Relaxed structures: amorphous Si65Mg28La7 oxide

A learned potential made each cell by melting and quenching, and DFT then relaxed it at 0 K.

A cell of the glass, with its volume free (La2Mg11O64Si25), relaxed in r2SCAN+rVV10:
102
Lattice="11.2432 0 0 0 11.2432 0 0 0 11.2432" pbc="T T T"
O 7.28 3.76 0.075
O 4.769 11.202 0.29
O 0.025 0.595 0.585
Si 3.661 1.079 0.576
Mg 2.22 4.693 0.947
O 6.363 6.066 0.893
O 4.532 2.417 0.955
O 1.401 6.544 1.084
Mg 4.235 9.531 1.101
O 9.715 9.797 1.213
Si 6.999 4.637 1.339
O 5.899 8.746 1.486
Mg 7.696 9.772 1.657
O 7.517 0.578 1.791
O 2.68 0.68 1.786
Si 10.729 10.906 1.818
Si 6.273 7.284 1.979
O 3.562 4.525 2.227
Si 4.571 3.333 2.345
O 8.367 4.984 2.298
O 7.911 7.604 2.262
O 6.148 3.813 2.476
Si 0.695 6.321 2.494
O 0.809 10.317 2.612
O 0.744 4.673 2.697
O 10.381 6.754 2.651
O 9.976 0.604 2.902
Si 8.836 6.459 2.907
O 3.352 9.57 2.863
Si 2.32 10.815 2.928
Si 8.349 0.592 3.183
O 5.437 6.748 3.223
O 4.256 2.31 3.564
O 1.521 7.019 3.732
O 7.984 10.339 3.72
Mg 8.346 3.732 4.009
O 8.094 1.819 4.164
Si 0.552 3.876 4.172
O 1.696 2.751 4.277
O 2.59 0.342 4.352
O 10.302 3.385 4.368
O 8.389 6.273 4.467
Si 3.04 1.904 4.557
La 4.279 8.031 4.587
O 6.574 8.276 5.14
O 0.943 5.011 5.293
Si 1.086 6.602 5.265
Mg 7.783 9.865 5.526
Si 7.583 7.131 5.629
O 10.96 7.333 5.614
Mg 9.347 2.104 5.749
O 3.646 2.162 6.029
O 8.135 3.674 5.981
O 2.26 7.17 6.204
O 8.676 8.191 6.298
O 8.491 0.201 6.615
O 5.981 1.017 6.609
O 7.166 6.02 6.743
O 4.682 7.32 6.754
Si 10.217 8.036 6.866
Si 4.945 2.223 6.992
O 5.666 3.678 6.951
O 10.736 1.779 7.12
Si 7.169 4.332 7.054
O 10.794 9.413 7.3
Si 3.328 6.964 7.471
Si 7.199 0.512 7.603
Mg 10.21 11.16 7.676
O 1.14 3.819 8.02
O 10.039 6.864 8.014
O 1.82 1.208 8.055
O 3.117 5.497 8.099
O 6.789 10.245 8.126
Si 0.607 2.295 8.166
O 4.371 1.881 8.489
O 7.72 4.423 8.552
O 2.925 8.051 8.628
O 7.464 1.547 8.762
Mg 8.096 6.314 8.772
O 3.534 10.616 8.798
Si 3.127 0.935 8.956
Si 1.954 4.819 9.024
O 7.898 8.116 9.344
O 0.96 6.113 9.404
Si 10.642 6.596 9.54
Si 3.722 9.176 9.509
Si 6.838 9.314 9.495
O 10.08 11.086 9.608
O 0.03 2.231 9.681
O 5.29 8.814 9.694
Mg 8.783 3.725 10.054
O 9.582 5.55 10.11
O 10.841 7.994 10.319
O 2.448 4.237 10.393
Si 10.413 1.133 10.545
O 2.782 1.304 10.487
Mg 9.469 9.413 10.503
O 7.464 10.148 10.748
Mg 1.494 7.742 10.78
O 2.976 8.994 10.945
La 6.816 1.355 11.029
O 9.142 2.008 10.973

A cell of the glass, with its volume free (La4Mg10O64Si24), relaxed in r2SCAN+rVV10:
102
Lattice="11.0634 0 0 0 11.0634 0 0 0 11.0634" pbc="T T T"
O 9.781 6.663 0.168
Mg 8.582 3.456 0.288
O 7.316 5.138 0.343
O 2.999 4.971 0.401
O 0.097 0.089 0.528
O 1.13 2.935 0.478
Mg 3.35 2.968 0.469
O 3.061 10.664 0.695
O 8.361 0.421 0.879
La 1.717 8.648 0.869
O 5.647 0.344 1.092
Si 6.219 4.288 1.161
Si 9.898 0.605 1.325
O 9.885 2.336 1.432
O 3.463 7.326 1.499
Si 4.111 0.334 1.68
Si 0.129 3.264 1.747
Si 3.635 5.784 1.727
Si 10.249 6.383 1.692
O 10.808 4.809 1.774
O 7.061 3.134 1.885
O 3.671 1.855 1.978
O 5.139 5.178 1.983
Mg 7.053 1.21 2.211
O 0.223 7.446 2.302
O 8.834 6.312 2.554
O 10.066 0.05 2.846
O 2.815 5.159 2.999
O 4.149 10.442 3.029
O 0.814 2.698 3.057
O 8.086 9.317 3.288
O 6.04 7.52 3.853
Si 8.927 10.608 3.899
O 7.76 0.682 4.004
Si 8.705 6.055 4.132
O 2.093 0.506 4.177
Si 1.513 1.985 4.302
Si 7.224 8.435 4.35
Si 2.827 4.691 4.528
O 7.492 4.958 4.477
Si 3.57 10.82 4.487
O 10.121 5.421 4.588
O 2.71 3.045 4.68
Mg 5.751 6.042 4.982
O 8.376 7.386 4.982
O 4.614 0.758 5.207
O 9.079 2.921 5.152
O 9.811 10.148 5.173
O 4.201 4.898 5.349
O 1.593 5.417 5.256
La 0.622 8.979 5.425
O 3.072 9.556 5.357
O 0.45 1.943 5.51
O 6.743 9.483 5.528
Mg 6.59 0.742 5.582
O 6.413 2.787 5.611
Si 7.711 3.7 5.551
Mg 4.444 2.644 5.67
Si 0.085 5.489 5.83
Si 10.289 2.713 6.199
O 10.963 6.816 6.678
O 10.871 4.151 6.76
O 6.039 6.036 6.915
O 8.113 4.429 6.963
Si 6.74 9.608 7.18
Mg 3.62 9.593 7.317
O 6.902 0.135 7.437
O 9.715 1.798 7.394
O 3.765 3.002 7.465
Mg 4.402 4.925 7.525
O 1.772 8.654 7.459
O 8.171 8.921 7.656
O 0.263 10.693 7.692
O 3.318 0.33 7.94
Si 7.131 5.37 7.884
O 5.415 9.066 7.877
Si 10.38 0.753 8.402
Si 3.688 1.751 8.517
Si 0.852 9.375 8.536
O 6.124 4.283 8.657
O 8.061 6.192 8.895
O 10.481 8.566 8.9
O 3.595 5.826 8.954
La 10.497 6.021 9.014
Si 8.982 9.238 9.007
O 5.259 1.761 9.142
O 9.259 10.896 9.162
O 0.311 1.669 9.348
O 1.42 4.37 9.369
Si 6.096 3.042 9.693
O 2.836 2.061 9.881
O 1.592 9.768 9.852
Si 0.503 3.173 10.013
Si 2.452 5.585 9.988
La 6.806 0.029 10.15
O 7.504 2.408 10.088
O 10.111 3.848 10.108
O 1.419 6.791 10.271
O 8.062 8.846 10.259
Mg 1.759 0.507 10.591
Mg 7.884 6.897 10.765
O 5.27 3.542 11.038

A cell of the glass, with its volume free (La2Mg11O64Si25), relaxed in r2SCAN+rVV10:
102
Lattice="11.1782 0 0 0 11.1782 0 0 0 11.1782" pbc="T T T"
O 8.551 0.072 0.03
O 1.286 6.701 0.063
O 10.591 8.567 0.074
Si 6.829 5.165 0.178
Si 5.294 7.654 0.153
O 6.151 1.91 0.302
Mg 3.203 5.823 0.449
O 5.479 6.021 0.65
Si 2.741 9.483 0.679
O 4.016 8.454 0.766
Si 0.41 7.741 1.021
Mg 9.518 9.902 0.973
O 6.459 8.261 1.214
O 10.527 2.215 1.32
O 7.695 4.344 1.256
Mg 9.505 5.292 1.33
La 8.007 1.913 1.402
O 3.109 10.826 1.526
O 1.563 8.734 1.568
O 10.683 6.887 2.073
O 2.727 5.703 2.267
O 10.564 10.948 2.395
Si 11.035 1.311 2.518
O 8.295 9.677 2.488
Si 6.823 9.012 2.561
O 1.46 1.413 2.734
Si 2.617 0.296 2.887
O 5.67 10.112 2.921
O 9.711 4.561 3.176
O 3.948 0.957 3.562
O 10.053 1.858 3.768
Si 2.495 6.033 3.791
O 6.572 1.142 3.938
Mg 10.645 6.167 3.887
O 6.899 7.965 3.85
O 2.06 10.325 3.887
Mg 9.542 10.328 3.925
Si 5.296 0.089 3.973
O 1.791 7.554 3.99
Si 9.537 3.37 4.242
O 1.144 5.138 4.364
O 7.964 3.166 4.568
Si 1.643 8.998 4.675
O 3.686 5.843 4.81
O 11.166 9.192 4.98
Si 7.793 8.344 5.136
Si 6.757 2.261 5.153
O 9.233 7.463 5.157
O 1.726 2.657 5.331
Mg 5.201 4.905 5.264
O 8.252 9.868 5.302
O 5.342 2.994 5.357
O 10.436 3.774 5.517
Si 0.89 3.979 5.544
O 4.931 10.786 5.453
O 6.843 5.552 5.95
Si 10.415 8.218 6.119
O 2.463 9.061 6.056
La 3.412 1.629 6.357
O 0.243 6.973 6.357
O 7.186 1.566 6.538
O 6.852 8.129 6.518
Mg 5.2 9.462 6.796
O 1.112 4.65 6.991
Si 6.654 6.535 7.149
O 9.808 8.952 7.352
Si 1.049 6.16 7.527
O 5.121 6.541 7.671
Si 2.349 9.458 7.659
O 2.568 6.532 7.837
Mg 8.097 9.694 7.817
O 2.46 11.072 7.786
O 6.282 10.586 7.856
Si 6.868 0.895 7.979
O 3.104 3.038 8.052
O 3.838 8.76 8.101
O 1.076 8.804 8.3
O 7.699 6.523 8.366
O 8.36 0.448 8.522
Si 3.881 7.145 8.527
O 5.942 1.916 8.829
O 0.166 6.149 8.898
Mg 10.599 9.025 9.288
Mg 1.432 0.2 9.519
O 8.585 8.719 9.542
Si 2.662 3.142 9.572
O 10.656 11.074 9.616
Si 7.682 7.434 9.733
Si 9.266 0.695 9.881
O 1.475 2.117 9.99
O 6.147 7.953 9.954
O 9.269 2.274 10.132
O 6.327 4.203 10.143
O 2.066 4.625 10.128
O 3.949 6.855 10.095
Si 5.609 2.722 10.227
Si 0.686 5.526 10.298
O 2.299 9.952 10.428
O 4.019 2.997 10.465
Mg 10.98 2.808 10.762
O 7.973 6.306 10.908
O 10.724 4.72 11.055

A cell of the glass, with its volume free (La2Mg10O61Si24), relaxed in r2SCAN+rVV10:
97
Lattice="10.7197 0 0 0 10.7197 0 0 0 10.7197" pbc="T T T"
Si 6.485 6.726 0.122
O 7.832 5.79 0.349
O 6.909 8.333 0.265
O 6.739 1.424 0.396
Si 9.511 5.895 0.376
O 8.555 10.258 0.447
Si 8.386 1.188 0.572
O 10.12 4.424 0.611
O 2.114 10.652 0.706
O 3.057 4.181 1.039
O 4.261 1.241 1.343
O 5.668 6.304 1.448
O 4.279 9.296 1.412
O 9.957 7.011 1.469
Mg 9.599 8.953 1.649
Si 3.401 10.629 1.733
Si 5.837 1.437 1.776
O 8.949 1.661 1.968
O 1.151 2.704 2.247
Mg 10.038 3.289 2.164
O 5.863 2.993 2.346
Mg 6.904 4.92 2.281
Si 2.19 3.866 2.417
Mg 6.279 9.141 2.488
O 6.302 0.303 2.741
O 10.716 10.163 2.701
La 3.628 6.89 2.831
O 1.669 5.34 2.859
O 8.664 4.646 3.029
O 1.574 8.077 2.998
O 8.206 8.814 3.037
Mg 0.215 6.568 3.121
O 2.704 10.512 3.156
Si 1.342 9.627 3.403
O 3.418 3.537 3.475
Mg 9.803 0.98 3.666
Si 4.957 3.287 3.723
O 5.48 8.197 4.018
O 5.712 4.698 4.076
O 9.938 2.806 4.263
Si 9.135 4.143 4.525
Si 8.752 9.035 4.538
O 5.254 2.138 4.769
O 9.921 7.849 4.768
O 10.124 5.377 5.041
O 1.182 9.841 4.988
O 9.099 10.524 5.028
O 7.11 6.438 5.134
O 3.513 6.743 5.143
Si 6.27 7.812 5.364
O 7.847 3.984 5.505
Si 6.559 4.973 5.523
O 3.436 0.441 5.664
O 7.549 8.796 5.652
Si 10.324 6.726 5.923
Si 4.803 1.228 6.041
Si 2.201 10.278 6.155
O 1.186 6.781 6.267
Si 2.716 7.293 6.375
O 5.96 0.222 6.532
O 2.767 8.87 6.748
Mg 7.848 10.501 6.723
O 5.659 4.903 6.789
O 5.547 7.73 6.81
O 1.235 0.405 7.138
O 4.516 2.138 7.332
O 9.539 6.864 7.306
O 9.322 0.856 7.699
O 10.309 9.136 7.836
O 3.436 6.745 7.962
Si 10.678 10.685 8.024
O 9.794 3.445 8.098
Mg 5.603 3.586 8.095
O 7.196 2.384 8.269
Si 5.024 7.489 8.295
Si 8.791 2.288 8.463
Si 10.21 7.588 8.653
O 7.383 9.93 8.738
La 5.403 0.631 8.913
O 1.154 7.502 8.888
O 4.801 8.864 9.039
O 3.139 0.116 9.24
Si 2.361 6.534 9.346
O 5.855 6.502 9.335
O 2.099 4.899 9.42
O 0.441 0.315 9.546
Mg 0.115 4.173 9.48
O 10.074 6.088 9.569
O 4.494 3.448 9.672
O 9.208 8.246 9.829
Si 1.915 0.792 10.021
O 1.956 2.437 10.047
Si 7.95 9.217 10.019
O 9.054 1.947 10.066
Si 3.043 3.687 10.227
Mg 3.378 9.047 10.308
O 3.061 7.141 10.624

A cell of the glass, with its volume free (La2Mg11O62Si24), relaxed in r2SCAN+rVV10:
99
Lattice="10.9595 0 0 0 10.9595 0 0 0 10.9595" pbc="T T T"
O 6.171 5.224 0.134
O 4.287 7.138 0.223
O 7.099 0.234 0.266
O 7.86 3.08 0.371
O 10.22 8.378 0.412
Si 4.087 1.763 0.61
O 5.325 2.779 0.653
O 10.503 2.498 0.899
O 1.662 6.801 0.913
O 2.761 2.505 1.087
Si 2.237 4.038 1.282
Si 9.044 3.037 1.441
Si 3.215 6.62 1.362
O 10.527 10.732 1.436
O 4.343 0.49 1.618
O 3.514 5.053 1.591
Si 10.002 9.198 1.746
Si 10.584 1.26 1.999
Mg 7.632 0.151 2.13
O 8.985 4.385 2.25
O 5.736 8.819 2.326
O 8.474 9.356 2.303
O 8.935 1.649 2.429
O 1.274 4.087 2.548
O 3.394 7.546 2.667
O 10.912 8.673 3.026
Si 4.393 0.44 3.245
O 0.707 1.358 3.159
Si 4.501 8.51 3.318
Mg 7.335 8.175 3.449
O 6.051 0.438 3.51
O 7.571 6.3 3.531
Si 8.75 5.271 3.588
O 10.194 6.065 3.703
O 3.789 9.944 3.708
O 3.716 1.63 4.023
Mg 1.873 2.763 4.05
Mg 1.218 5.363 4.099
Si 10.689 7.564 4.222
O 3.05 4.507 4.43
Mg 0.783 0.035 4.549
O 5.232 7.815 4.582
O 8.593 4.113 4.767
O 1.1 7.204 4.91
O 7.528 9.919 4.94
O 9.371 8.125 5.044
Si 6.627 0.32 5.07
O 7.514 1.659 5.208
O 10.02 10.743 5.196
O 0.657 3.921 5.371
O 1.814 1.239 5.698
Si 9.027 9.596 5.653
Si 8.15 3.022 5.827
Si 3.61 4.607 5.887
O 5.43 0.158 6.135
Mg 3.869 1.436 6.05
Si 5.088 7.337 6.146
O 4.862 5.687 6.177
O 4.217 3.276 6.581
O 7.065 3.636 6.929
Si 0.929 4.227 6.913
O 6.372 7.931 6.905
O 3.833 8.025 6.871
O 9.139 2.549 7.05
O 2.396 5.108 6.956
O 8.844 9.631 7.24
Si 1.427 1.295 7.286
Mg 5.283 9.593 7.525
O 0.351 0.235 7.746
Mg 9.452 0.584 7.704
O 1.178 2.833 7.736
O 10.838 5.146 7.698
Mg 5.398 4.336 7.775
O 2.913 0.806 7.874
Mg 3.017 6.701 8.075
Si 7.896 3.112 8.332
Mg 7.693 8.221 8.319
O 9.206 7.054 8.533
O 7.87 1.522 8.813
Si 9.775 5.603 8.856
O 4.619 5.745 8.941
O 6.756 10.064 8.946
O 8.724 4.348 8.972
O 4.069 9.691 9.035
O 6.402 3.428 9.23
O 1.574 6.956 9.3
Si 3.084 10.938 9.3
La 0.028 9.104 9.382
Si 7.747 0.144 9.738
O 9.27 10.647 9.656
O 6.404 7.576 9.848
O 4.04 1.03 10.148
O 1.785 10.476 10.058
Si 5.414 6.364 10.204
O 10.495 5.671 10.329
Si 1.103 6.009 10.523
O 1.768 4.524 10.745
Si 6.433 3.656 10.846
La 5.433 9.444 10.942

A cell of the glass, with its volume free (La4Mg10O64Si24), relaxed in r2SCAN+rVV10:
102
Lattice="11.2019 0 0 0 11.2019 0 0 0 11.2019" pbc="T T T"
O 1.628 0.64 0.217
Si 1.619 2.263 0.201
O 4.832 2.273 0.496
Si 2.009 6.21 0.499
Si 6.106 8.28 0.75
O 4.647 8.93 0.997
Mg 0.199 7.985 1.097
Si 8.766 9.628 1.11
Si 6.595 5.192 1.25
O 8.79 0.083 1.312
O 0.561 5.944 1.257
O 6.125 6.738 1.29
Si 7.94 1.453 1.434
O 8.222 5.111 1.434
O 3.335 6.094 1.37
O 2.147 3.005 1.529
O 7.295 9.098 1.544
O 10.059 9.181 1.934
Mg 3.56 7.885 2.216
O 6.561 1.093 2.28
O 8.899 2.419 2.272
Mg 4.978 2.498 2.417
O 5.708 4.37 2.367
O 1.651 8.452 2.405
Mg 3.968 5.211 2.94
La 10.592 0.557 3.113
Mg 8.657 4.176 3.054
Si 2.021 3.189 3.155
O 2.094 4.76 3.509
O 3.447 2.589 3.683
Si 6.463 0.599 3.848
O 0.721 2.46 3.765
O 4.211 6.898 3.818
Si 1.564 9.051 3.877
O 5.475 10.542 3.941
O 0.673 10.316 4.139
O 3.166 9.409 4.176
O 7.969 0.336 4.348
O 9.812 5.358 4.265
Mg 0.568 5.689 4.286
O 5.715 1.828 4.545
O 7.635 4.156 4.719
O 1.147 7.74 4.879
Si 4.473 9.881 5.015
O 10.087 1.247 5.33
Si 4.541 7.132 5.356
Mg 3.854 1.848 5.499
Si 8.793 5.008 5.482
O 5.228 8.593 5.609
Si 8.684 0.655 5.834
Mg 0.463 2.391 5.81
Mg 6.617 2.974 5.842
O 5.536 5.979 5.875
O 0.677 4.677 5.963
O 2.018 1.137 6.128
O 4.026 10.936 6.19
O 8.128 6.236 6.346
O 3.232 7.132 6.32
Si 1.804 7.873 6.408
O 8.795 10.369 6.468
O 9.339 3.96 6.586
O 7.742 1.614 6.745
O 1.875 9.463 6.685
O 4.835 2.91 6.86
Si 2.477 11.002 6.93
Si 6.667 6.079 7.038
Si 0.89 5.306 7.412
O 0.96 6.949 7.429
O 11.086 2.408 7.722
O 6.582 4.572 7.707
Si 10.028 3.591 7.989
O 2.171 4.509 7.978
Si 8.546 10.022 8.036
O 6.296 7.224 8.064
Si 5.331 3.621 8.197
O 6.97 9.746 8.297
O 9.496 8.738 8.372
O 10.851 4.958 8.465
O 2.277 11.196 8.509
O 9.019 0.164 8.845
Mg 7.877 1.737 8.786
Si 5.976 8.593 8.905
O 4.453 9.059 8.945
O 6.049 2.51 9.207
O 9.044 3.263 9.205
O 4.323 4.379 9.195
La 0.087 0.746 9.405
Si 2.733 4.174 9.441
Si 10.137 8.672 9.876
O 2.44 2.694 10.021
O 0.257 9.616 9.988
O 1.995 5.181 10.443
O 6.496 8.225 10.395
La 2.844 9.725 10.428
O 10.323 7.235 10.576
O 8.948 9.417 10.737
Si 6.03 2.823 10.854
O 6.361 4.412 11.019
La 10.137 4.907 10.997
O 0.074 2.713 11.085
O 1.93 7.731 11.134
O 7.442 1.969 11.181
